Relaxed point defects in GaBi (F-43m)

Each is one defect in a periodic cell, named by the atoms that it adds and removes. Nearby atoms may have rearranged, and its site needn't be the most stable one. Unless it was free, the lattice is the bulk crystal's, which may come from another functional.

One interstitial H atom (Bi32Ga32H), relaxed in r2SCAN+rVV10 with the lattice free:
65
Lattice="-0.0032 -0.0032 -12.6266 12.6266 -0.0032 0.0032 0.0032 -12.6266 -0.0032" pbc="T T T"
Ga 9.411 -9.489 -12.557
Ga 3.147 -3.225 -12.557
Ga 3.152 -9.484 -12.534
Ga 9.552 -3.083 -12.48
Bi 11.285 -1.35 -11.285
Bi 7.882 -11.109 -10.979
Bi 4.772 -7.864 -11.048
Bi 11.049 -7.899 -11.049
Bi 1.527 -4.753 -10.979
Bi 7.911 -4.725 -11.025
Bi 4.737 -1.587 -11.049
Bi 1.589 -11.047 -10.92
Ga 12.48 -3.083 -9.552
Ga 9.552 -0.155 -9.552
Ga 6.283 -9.492 -9.457
Ga 3.144 -6.352 -9.457
Ga 9.455 -6.349 -9.454
Ga 6.287 -3.181 -9.454
Ga 12.557 -9.489 -9.411
Ga 3.147 -0.079 -9.411
Bi 4.708 -11.07 -7.871
Bi 10.979 -11.109 -7.882
Bi 1.565 -7.928 -7.871
Bi 7.874 -7.93 -7.874
Bi 4.706 -4.762 -7.874
Bi 11.025 -4.725 -7.911
Bi 1.527 -1.657 -7.882
Bi 7.911 -1.611 -7.911
Ga 0.001 -6.285 -6.351
Ga 0.017 -12.619 -6.327
Ga 3.123 -9.513 -6.268
Ga 9.457 -9.492 -6.283
Ga 6.304 -6.332 -6.304
Ga 3.144 -3.179 -6.283
Ga 9.455 -3.181 -6.286
Ga 6.348 -0.009 -6.348
Bi 11.048 -7.864 -4.772
Bi 4.772 -1.588 -4.772
Bi 1.553 -11.083 -4.677
Bi 7.872 -11.07 -4.708
Bi 4.721 -7.914 -4.721
Bi 1.565 -4.764 -4.708
Bi 7.874 -4.762 -4.706
Bi 11.049 -1.587 -4.737
Ga 12.534 -9.484 -3.151
Ga 3.152 -0.101 -3.151
Ga 6.268 -9.513 -3.123
Ga 3.123 -6.368 -3.123
Ga 9.457 -6.352 -3.144
Ga 6.283 -3.179 -3.144
Ga 12.557 -3.225 -3.147
Ga 9.411 -0.079 -3.147
H 1.574 -11.061 -1.574
Bi 4.677 -11.083 -1.553
Bi 10.92 -11.047 -1.589
Bi 1.553 -7.958 -1.553
Bi 7.872 -7.928 -1.565
Bi 4.708 -4.764 -1.565
Bi 1.589 -1.716 -1.589
Bi 10.979 -4.753 -1.527
Bi 7.882 -1.657 -1.527
Ga 0.649 -11.987 -0.649
Ga 6.328 -12.619 -0.016
Ga 0.017 -6.308 -0.016
Ga 6.351 -6.285 0
